Relaxed point defects in BiSb3S6 (P21/m)

Each is one defect in a periodic cell, named by the atoms that it adds and removes. Nearby atoms may have rearranged, and its site needn't be the most stable one. Unless it was free, the lattice is the bulk crystal's, which may come from another functional.

P in place of one S atom (Bi6PS35Sb18, charge -1), relaxed in r2SCAN+rVV10:
60
Lattice="-11.3078 0 -0.3765 2.4334 0 -11.3329 0 -11.6029 0" pbc="T T T"
Bi -6.828 -10.642 -11.485
Bi -6.88 -6.803 -11.445
Bi -6.872 -2.881 -11.448
S -4.628 -8.721 -11.07
S -4.607 -4.842 -11.058
S -4.624 -0.97 -11.071
S 1.709 -6.733 -10.054
S 1.711 -2.929 -10.06
S 1.716 -10.631 -10.046
Sb -2.711 -6.755 -9.69
Sb -2.708 -2.908 -9.689
Sb -2.681 -10.637 -9.646
S -6.955 -8.699 -9.079
S -1.109 -8.693 -9.101
S -1.134 -4.836 -9.106
S -6.952 -0.978 -9.083
S -1.105 -0.979 -9.101
S -6.975 -4.838 -9.046
Sb -9.228 -8.788 -8.173
Sb -9.278 -4.851 -8.244
Sb -9.223 -0.92 -8.178
Sb -6.064 -6.774 -6.933
Sb -6.061 -2.905 -6.927
Sb -5.711 -10.64 -6.847
P -3.023 -10.64 -6.567
S -8.677 -10.659 -6.521
S -8.597 -6.798 -6.534
S -2.962 -6.757 -6.463
S -8.595 -2.914 -6.532
S -2.965 -2.916 -6.46
S -5.943 -4.838 -5.259
S -5.954 -8.698 -5.236
S -0.356 -8.682 -5.186
S -0.322 -4.819 -5.16
S -5.959 -0.972 -5.235
S -0.359 -0.953 -5.187
Sb -2.954 -8.726 -4.84
Sb -2.901 -4.835 -4.805
Sb -2.955 -0.941 -4.834
Sb 0.355 -10.625 -3.598
Sb 0.365 -6.765 -3.5
Sb 0.364 -2.877 -3.5
S -7.725 -10.646 -2.594
S -1.885 -10.64 -2.625
S -7.718 -6.775 -2.592
S -1.878 -6.761 -2.585
S -7.716 -2.911 -2.594
S -1.88 -2.917 -2.588
Sb -6.126 -8.712 -2.002
Sb -6.137 -4.849 -2.004
Sb -6.124 -0.984 -2.004
S -10.549 -8.709 -1.659
S -10.524 -4.848 -1.686
S -10.546 -0.987 -1.661
S -4.215 -10.639 -0.627
S -4.245 -6.788 -0.636
S -4.239 -2.887 -0.634
Bi -1.991 -8.708 -0.255
Bi -1.899 -4.837 -0.325
Bi -1.989 -0.97 -0.257

P in place of one S atom (Bi6PS35Sb18, charge +1), loosely relaxed in r2SCAN+rVV10:
60
Lattice="-11.3078 0 -0.3765 2.4334 0 -11.3329 0 -11.6029 0" pbc="T T T"
Bi -6.67 -6.864 -11.556
Bi -6.87 -10.657 -11.477
Bi -6.811 -2.873 -11.378
S -4.639 -8.702 -11.109
S -4.614 -4.863 -11.062
S -4.637 -0.977 -11.054
S 1.764 -6.751 -10.063
S 1.724 -10.651 -10.019
S 1.711 -2.886 -9.992
Sb -2.741 -2.9 -9.661
Sb -2.674 -10.651 -9.598
Sb -2.69 -6.783 -9.605
S -6.938 -8.714 -9.067
S -6.988 -0.98 -9.056
S -1.127 -0.996 -9.137
S -1.106 -8.721 -9.039
S -6.96 -4.832 -9.007
S -1.144 -4.826 -9.045
Sb -9.263 -8.667 -8.282
Sb -9.343 -1 -8.344
Sb -9.264 -4.878 -8.18
Sb -6.152 -10.618 -7.118
Sb -6.142 -3.033 -7.007
Sb -5.974 -6.789 -6.898
S -8.572 -10.636 -6.601
S -8.543 -6.83 -6.532
S -8.625 -2.927 -6.534
P -2.53 -10.902 -6.357
S -2.903 -6.758 -6.42
S -2.957 -2.92 -6.406
S -0.673 -0.186 -5.755
S -5.779 -8.78 -5.319
S -5.993 -0.952 -5.319
S -5.938 -4.87 -5.244
S -0.265 -8.545 -5.142
S -0.276 -4.828 -5.043
Sb -2.862 -8.732 -4.772
Sb -2.876 -4.84 -4.764
Sb -3.497 -1.078 -4.787
Sb 0.263 -10.575 -3.694
Sb 0.395 -6.748 -3.43
Sb 0.432 -3.036 -3.219
S -7.734 -10.653 -2.604
S -1.892 -10.616 -2.584
S -7.713 -6.783 -2.621
S -7.716 -2.907 -2.579
S -1.872 -6.755 -2.508
S -1.883 -2.893 -2.531
Sb -6.111 -8.762 -2.044
Sb -6.119 -4.828 -2.005
Sb -6.132 -0.965 -1.992
S -10.526 -8.736 -1.661
S -10.556 -4.725 -1.731
S -10.533 -1.01 -1.602
S -4.279 -10.613 -0.598
S -4.218 -6.78 -0.563
S -4.258 -2.926 -0.61
Bi -1.956 -8.682 -0.29
Bi -1.925 -0.978 -0.342
Bi -2.113 -4.848 -0.226

P in place of one S atom (Bi6PS35Sb18, charge +3), loosely relaxed in r2SCAN+rVV10:
60
Lattice="-11.3078 0 -0.3765 2.4334 0 -11.3329 0 -11.6029 0" pbc="T T T"
Bi -6.792 -6.678 -11.5
Bi -6.961 -10.585 -11.422
Bi 0.222 -8.678 -11.37
Bi 0.204 -4.811 -11.36
Bi -6.952 -2.824 -11.381
Bi 0.408 -0.926 -11.386
S -4.694 -4.863 -11.154
S -4.662 -8.645 -11.147
S -4.752 -0.962 -11.053
S 1.628 -6.76 -10.073
S 1.632 -10.594 -9.957
S 1.625 -2.876 -9.988
Sb -2.847 -10.622 -9.731
Sb -2.864 -6.753 -9.749
Sb -2.81 -2.86 -9.733
S -7.012 -4.824 -9.17
S -1.257 -8.703 -9.056
S -6.99 -8.634 -9.132
S -1.22 -4.808 -9.097
S -7.043 -0.945 -9.128
S -1.226 -0.941 -9.109
Sb -9.235 -8.619 -8.175
Sb -9.304 -0.95 -8.158
Sb -9.227 -4.838 -8.137
Sb -6.038 -10.572 -7.018
Sb -5.984 -2.825 -6.979
Sb -5.903 -6.731 -6.936
S -8.506 -10.606 -6.563
S -2.796 -2.836 -6.567
S -8.463 -6.736 -6.514
S -2.778 -6.59 -6.528
S -8.497 -2.913 -6.539
P -2.142 -0.942 -5.927
S -0.125 -1.033 -5.374
S -5.846 -0.895 -5.364
S -5.788 -8.673 -5.331
S -5.766 -4.767 -5.304
S 0.002 -8.727 -5.229
S -0.161 -4.766 -5.125
Sb -2.466 -8.492 -4.933
Sb -2.766 -4.76 -4.825
Sb -3.213 -0.944 -3.629
Sb 0.525 -2.88 -3.508
Sb 0.532 -10.514 -3.367
Sb 0.456 -6.667 -3.414
S -2.042 -6.983 -2.958
S -1.911 -10.64 -2.736
S -7.812 -6.758 -2.695
S -1.83 -2.786 -2.7
S -7.823 -10.601 -2.632
S -7.826 -2.914 -2.633
Sb -6.214 -8.707 -2.129
Sb -6.222 -4.808 -2.132
Sb -6.279 -0.967 -2.016
S -10.72 -8.785 -1.788
S -10.762 -4.867 -1.814
S -10.63 -0.932 -1.598
S -4.326 -2.872 -0.679
S -4.346 -10.632 -0.644
S -4.26 -6.76 -0.638

P in place of one S atom (Bi6PS35Sb18, charge +2, atomic moments summing to 0.6 μB), loosely relaxed in r2SCAN+rVV10:
60
Lattice="-11.3078 0 -0.3765 2.4334 0 -11.3329 0 -11.6029 0" pbc="T T T"
Bi -6.644 -6.863 -11.558
Bi -6.887 -10.666 -11.462
Bi -6.852 -2.878 -11.365
S -4.64 -8.709 -11.111
S -4.64 -4.873 -11.077
S -4.644 -0.978 -11.048
S 1.76 -6.759 -10.059
S 1.701 -10.648 -10.024
S 1.693 -2.896 -9.991
Sb -2.758 -2.907 -9.656
Sb -2.686 -10.669 -9.618
Sb -2.711 -6.794 -9.632
S -6.944 -8.716 -9.07
S -1.153 -4.837 -9.054
S -7.012 -0.975 -9.069
S -1.137 -1.008 -9.136
S -1.126 -8.728 -9.048
S -6.966 -4.828 -9.013
Sb -9.27 -8.644 -8.288
Sb -9.337 -0.979 -8.282
Sb -9.269 -4.865 -8.186
Sb -6.145 -10.601 -7.119
Sb -6.129 -3.044 -7.02
Sb -5.969 -6.787 -6.894
S -8.562 -10.638 -6.584
S -8.528 -6.83 -6.538
S -8.614 -2.915 -6.535
S -2.852 -6.747 -6.423
S -2.934 -2.917 -6.396
P -2.436 -10.923 -6.33
S -0.612 -0.175 -5.744
S -5.747 -8.774 -5.315
S -5.93 -4.863 -5.252
S -5.977 -0.959 -5.323
S -0.186 -8.557 -5.132
S -0.251 -4.822 -5.055
Sb -2.753 -8.682 -4.808
Sb -3.499 -1.097 -4.805
Sb -2.813 -4.835 -4.733
Sb 0.291 -10.541 -3.583
Sb 0.413 -6.736 -3.415
Sb 0.419 -3.025 -3.223
S -7.745 -10.662 -2.611
S -1.912 -10.586 -2.587
S -7.715 -6.796 -2.635
S -1.907 -6.811 -2.597
S -7.736 -2.904 -2.583
S -1.921 -2.882 -2.569
Sb -6.119 -8.771 -2.058
Sb -6.134 -4.825 -2.024
Sb -6.158 -0.972 -1.999
S -10.548 -8.741 -1.69
S -10.6 -4.727 -1.744
S -10.56 -1.012 -1.599
S -4.285 -10.622 -0.595
S -4.228 -6.785 -0.582
S -4.276 -2.937 -0.603
Bi -1.948 -0.972 -0.304
Bi -1.996 -8.691 -0.248
Bi -2.156 -4.831 -0.181

P in place of one S atom (Bi12PS71Sb36, atomic moments summing to 0.6 μB), relaxed in r2SCAN+rVV10:
120
Lattice="-8.8744 0 -11.7095 11.3078 -11.6029 0.3765 -11.3078 -11.6029 -0.3765" pbc="T T T"
Bi -18.156 -10.638 -11.87
Bi -6.854 -18.378 -11.481
Bi -6.859 -14.507 -11.482
S -15.937 -12.564 -11.463
Bi -6.86 -10.638 -11.48
S -15.938 -8.697 -11.462
Bi -6.859 -6.771 -11.484
Bi -6.854 -2.899 -11.482
S -4.624 -16.431 -11.08
S -4.627 -12.562 -11.081
S -4.628 -8.698 -11.081
S -4.626 -4.829 -11.079
S -9.599 -18.361 -10.421
S -9.6 -14.502 -10.423
S -9.606 -10.631 -10.428
S -9.599 -6.758 -10.424
S -9.598 -2.896 -10.424
Sb -14.028 -14.507 -10.072
Sb -14.023 -10.634 -10.077
Sb -14.027 -6.758 -10.074
S 1.713 -10.628 -10.048
Sb -2.715 -14.492 -9.684
Sb -2.711 -10.632 -9.683
Sb -2.715 -6.774 -9.685
S -12.438 -16.437 -9.484
S -12.438 -12.566 -9.49
S -12.437 -8.701 -9.495
S -6.935 -20.324 -9.05
S -6.967 -16.441 -9.07
S -1.129 -16.431 -9.109
S -6.97 -12.561 -9.083
S -1.12 -12.563 -9.102
S -6.973 -8.694 -9.083
S -1.12 -8.702 -9.101
S -6.967 -4.812 -9.071
S -6.932 -0.923 -9.05
Sb -9.249 -16.42 -8.219
Sb -9.245 -12.552 -8.218
Sb -9.246 -8.681 -8.217
Sb -9.25 -4.809 -8.221
Sb 2.089 -12.516 -7.822
Sb 2.088 -8.709 -7.818
P -14.351 -10.638 -6.985
Sb -5.901 -22.227 -6.87
Sb -6.023 -18.348 -6.922
Sb -6.012 -14.486 -6.923
Sb -6.009 -10.624 -6.926
Sb -6.013 -6.764 -6.924
Sb -6.022 -2.903 -6.925
S -2.96 -18.362 -6.466
S -8.577 -18.349 -6.538
S -8.57 -14.476 -6.544
S -8.569 -10.614 -6.546
S -2.937 -10.634 -6.454
S -8.572 -6.746 -6.545
S -2.957 -2.907 -6.466
S -2.943 -14.508 -6.446
S -2.94 -6.762 -6.447
S 2.733 -14.473 -6.165
S 2.742 -10.609 -6.161
S -11.657 -12.562 -5.573
S -11.662 -8.742 -5.58
S -5.941 -16.423 -5.256
S -5.929 -12.557 -5.26
S -5.93 -8.696 -5.259
S -5.937 -4.832 -5.259
S -5.982 -20.289 -5.24
S -0.307 -16.462 -5.175
S -0.298 -12.589 -5.183
S -0.299 -8.715 -5.182
S -0.306 -4.843 -5.173
Sb -2.925 -20.335 -4.852
S 5.335 -12.568 -4.866
Sb -2.868 -16.447 -4.788
Sb -2.855 -12.568 -4.79
Sb -2.856 -8.701 -4.79
Sb -2.868 -4.826 -4.786
Sb -2.923 -0.942 -4.848
Sb -10.948 -14.502 -3.888
Sb -10.968 -10.647 -3.92
Sb 0.359 -18.396 -3.514
Sb 0.383 -14.517 -3.507
Sb 0.4 -10.648 -3.524
Sb 0.381 -6.778 -3.506
S -1.906 -22.236 -2.623
S -1.887 -18.361 -2.611
S -7.731 -14.498 -2.609
S -1.888 -14.504 -2.635
S -7.729 -10.63 -2.616
S -1.869 -10.639 -2.64
S -7.732 -6.76 -2.606
S -1.888 -6.77 -2.635
S -1.886 -2.911 -2.607
S 3.581 -14.494 -2.226
S 3.584 -10.63 -2.225
S 3.582 -6.763 -2.228
Sb -6.14 -16.431 -2.022
Sb -6.137 -12.563 -2.028
Sb -6.136 -8.696 -2.027
S -10.557 -12.565 -1.676
Sb 5.168 -16.431 -1.647
Sb 5.178 -12.562 -1.642
Sb 5.176 -8.697 -1.641
S 0.75 -20.303 -1.299
S 0.76 -16.435 -1.305
S 0.754 -12.568 -1.299
S 0.752 -8.699 -1.3
S 0.759 -4.831 -1.305
S -4.211 -10.633 -0.661
S -4.232 -18.373 -0.628
S -4.228 -14.501 -0.635
S -4.23 -6.764 -0.639
S 7.076 -14.494 -0.252
S 7.076 -10.631 -0.251
Bi -1.991 -20.295 -0.247
Bi -1.989 -16.436 -0.247
Bi -2 -12.559 -0.248
Bi -2.004 -8.694 -0.247
Bi -1.988 -4.814 -0.248
Bi 9.317 -12.555 0.128

One Bi vacancy (Bi5S36Sb18), relaxed in r2SCAN+rVV10:
59
Lattice="-11.3078 0 -0.3765 2.4334 0 -11.3329 0 -11.6029 0" pbc="T T T"
Bi 0.158 -8.784 -11.306
Bi -6.738 -7.057 -11.247
Bi -6.901 -2.703 -11.237
S -4.481 -8.553 -10.978
S -4.49 -4.866 -11.006
S -4.778 -0.782 -11.013
S 1.751 -6.82 -10.19
S 1.854 -10.753 -10.092
S 1.736 -2.848 -10.014
Sb -2.805 -6.594 -9.787
Sb -2.754 -2.812 -9.661
Sb -2.731 -10.653 -9.604
S -1.149 -4.646 -9.236
S -1.16 -0.95 -9.053
S -6.925 -8.695 -9.046
S -1.141 -8.731 -9.013
S -6.976 -4.831 -9.033
S -6.986 -1.025 -8.931
Sb -9.387 -0.868 -8.475
Sb -9.181 -8.629 -8.157
Sb -9.253 -4.808 -8.13
Sb -6.057 -10.676 -6.852
Sb -6.212 -2.87 -6.89
Sb -5.975 -6.739 -6.828
S -8.634 -10.549 -6.596
S -8.574 -6.761 -6.486
S -3.013 -6.849 -6.499
S -8.679 -3.001 -6.485
S -3.051 -10.653 -6.423
S -2.909 -2.968 -6.43
S -5.954 -8.709 -5.202
S -0.383 -8.73 -5.215
S -0.269 -5.004 -5.183
S -5.915 -4.86 -5.182
S -0.345 -0.965 -5.233
S -6.12 -0.945 -5.202
Sb -2.982 -8.732 -4.828
Sb -2.77 -4.886 -4.812
Sb -2.797 -1.051 -4.758
Sb 0.287 -10.708 -3.679
Sb 0.441 -6.831 -3.583
Sb 0.528 -2.937 -3.176
S -1.891 -2.953 -2.695
S -1.914 -10.679 -2.631
S -7.707 -6.617 -2.586
S -8.292 -9.975 -2.46
S -1.758 -6.882 -2.535
S -7.639 -2.944 -2.512
Sb -6.278 -8.559 -2.026
Sb -6.088 -4.808 -2.028
S -10.529 -1.085 -1.773
S -9.964 -8.999 -1.719
S -10.481 -4.772 -1.715
Sb -6.05 -1.084 -1.741
S -4.383 -2.697 -0.721
S -4.272 -10.64 -0.568
S -4.112 -6.786 -0.631
Bi -1.742 -4.98 -0.471
Bi -1.799 -0.919 -0.384
